Relaxed structures: Rh(111) on V2O5(001) (shcherbinaite structure)

The metal film is strained to fit the substrate, and the learned potential PET-MAD placed it. DFT then relaxed the substrate's upper half and the film's two nearest planes, with the rest of the film rigid.

The substrate's slab alone (40 O and 16 V atoms), relaxed in r2SCAN+rVV10:
56
Lattice="-7.0742 0 0 -3.5371 -11.5532 0 0 0 27.9045" pbc="T T F"
O -8.842 -7.507 5.501
O -5.305 -7.507 5.501
O -5.305 -4.045 5.5
O -1.768 -4.045 5.5
V -8.842 -7.499 7.06
V -5.305 -7.499 7.06
V -5.305 -4.052 7.059
V -1.768 -4.052 7.059
O -7.074 -7.916 7.532
O -3.537 -7.916 7.532
O -5.305 -5.776 7.499
O -1.768 -5.776 7.499
O -7.074 -3.635 7.531
O -3.537 -3.635 7.531
O -8.842 -9.503 7.565
O -5.305 -9.503 7.565
O -5.305 -2.049 7.565
O -1.768 -2.049 7.565
O -3.537 0.001 7.566
O 0 0.001 7.566
V -7.074 -9.843 8.079
V -3.537 -9.843 8.079
V -7.074 -1.709 8.079
V -3.537 -1.709 8.079
O -7.074 -9.858 9.652
O -3.537 -9.858 9.652
O -7.074 -1.695 9.652
O -3.537 -1.695 9.652
O -8.843 -7.472 9.777
O -5.306 -7.472 9.777
O -5.306 -4.081 9.777
O -1.769 -4.081 9.777
V -8.843 -7.486 11.35
V -5.306 -7.486 11.35
V -5.306 -4.067 11.35
V -1.769 -4.067 11.35
O -8.843 -9.412 11.898
O -5.306 -9.412 11.898
O -7.074 -7.826 11.864
O -3.537 -7.826 11.864
O -5.306 -5.777 11.863
O -1.769 -5.777 11.863
O -7.074 -3.728 11.864
O -3.537 -3.728 11.864
O -5.306 -2.141 11.897
O -1.769 -2.141 11.897
O -3.537 0 11.93
O 0 0 11.93
V -7.074 -9.83 12.369
V -3.537 -9.83 12.369
V -7.074 -1.724 12.369
V -3.537 -1.724 12.369
O -7.075 -9.823 13.928
O -3.538 -9.823 13.928
O -7.075 -1.73 13.928
O -3.538 -1.73 13.928

The strained film alone (52 Rh atoms), relaxed in r2SCAN+rVV10:
52
Lattice="-7.0742 0 0 -3.5371 -11.5532 0 0 0 27.9045" pbc="T T F"
Rh -8.854 -10.872 16.196
Rh -6.406 -9.983 16.196
Rh -3.957 -9.095 16.196
Rh -8.582 -8.206 16.196
Rh -6.134 -7.317 16.196
Rh -3.685 -6.429 16.196
Rh -8.31 -5.54 16.196
Rh -5.862 -4.651 16.196
Rh -3.413 -3.763 16.196
Rh -0.964 -2.874 16.196
Rh -5.59 -1.985 16.196
Rh -3.141 -1.096 16.196
Rh -0.692 -0.208 16.196
Rh -5.753 -11.405 18.346
Rh -3.304 -10.516 18.346
Rh -7.929 -9.627 18.346
Rh -5.48 -8.739 18.346
Rh -3.032 -7.85 18.346
Rh -7.657 -6.961 18.346
Rh -5.208 -6.072 18.346
Rh -2.76 -5.184 18.346
Rh -7.385 -4.295 18.346
Rh -4.936 -3.406 18.346
Rh -2.488 -2.518 18.346
Rh -7.113 -1.629 18.346
Rh -4.664 -0.74 18.346
Rh -7.273 -11.053 20.49
Rh -4.824 -10.164 20.49
Rh -9.449 -9.275 20.49
Rh -7 -8.386 20.49
Rh -4.552 -7.498 20.49
Rh -2.103 -6.609 20.49
Rh -6.728 -5.72 20.49
Rh -4.28 -4.832 20.49
Rh -1.831 -3.943 20.49
Rh -6.456 -3.054 20.49
Rh -4.008 -2.165 20.49
Rh -1.559 -1.277 20.49
Rh -6.184 -0.388 20.49
Rh -8.814 -10.756 22.677
Rh -6.366 -9.868 22.677
Rh -3.917 -8.979 22.677
Rh -8.542 -8.09 22.677
Rh -6.094 -7.202 22.677
Rh -3.645 -6.313 22.677
Rh -8.27 -5.424 22.677
Rh -5.821 -4.535 22.677
Rh -3.373 -3.647 22.677
Rh -0.924 -2.758 22.677
Rh -5.549 -1.869 22.677
Rh -3.101 -0.981 22.677
Rh -0.652 -0.092 22.677
